Relaxed crystal structures

ZrNi5Zn7 (Imm2), relaxed in r2SCAN:
{"group": "Imm2", "cell": {"a": 4.911, "b": 8.338, "c": 8.294}, "sites": [["Zr", "2a", 0, 0, 0], ["Ni", "2b", 0, 0.5, 0.3216], ["Ni", "8e", 0.2471, 0.246, 0.7933], ["Zn", "2a", 0, 0, 0.3561], ["Zn", "2a", 0, 0, 0.6732], ["Zn", "2b", 0, 0.5, 0.7632], ["Zn", "4d", 0, 0.2905, 0.5398], ["Zn", "4d", 0, 0.3435, 0.0493]]}

NdNiGa (Pnma), relaxed in r2SCAN:
{"group": "Pnma", "cell": {"a": 7.366, "b": 4.533, "c": 6.792}, "sites": [["Nd", "4c", 0.0317, 0.25, 0.183], ["Ni", "4c", 0.351, 0.25, 0.9249], ["Ga", "4c", 0.185, 0.25, 0.6092]]}

YNiGa3 (Pnma), relaxed in r2SCAN:
{"group": "Pnma", "cell": {"a": 8.074, "b": 4.059, "c": 10.412}, "sites": [["Y", "4c", 0.1918, 0.25, 0.0153], ["Ni", "4c", 0.0977, 0.25, 0.3532], ["Ga", "4c", 0.0585, 0.25, 0.5853], ["Ga", "4c", 0.3606, 0.25, 0.7197], ["Ga", "4c", 0.3826, 0.25, 0.2987]]}

Pr3Ni6Ga2 (Im-3m), relaxed in r2SCAN:
{"group": "Im-3m", "cell": {"a": 9.048}, "sites": [["Pr", "12e", 0.2915, 0, 0], ["Ni", "24h", 0, 0.334, 0.334], ["Ga", "8c", 0.25, 0.25, 0.25]]}

La3Ni6Si2 (Im-3m), relaxed in r2SCAN:
{"group": "Im-3m", "cell": {"a": 8.982}, "sites": [["La", "12e", 0.2866, 0, 0], ["Ni", "24h", 0, 0.3302, 0.3302], ["Si", "8c", 0.25, 0.25, 0.25]]}
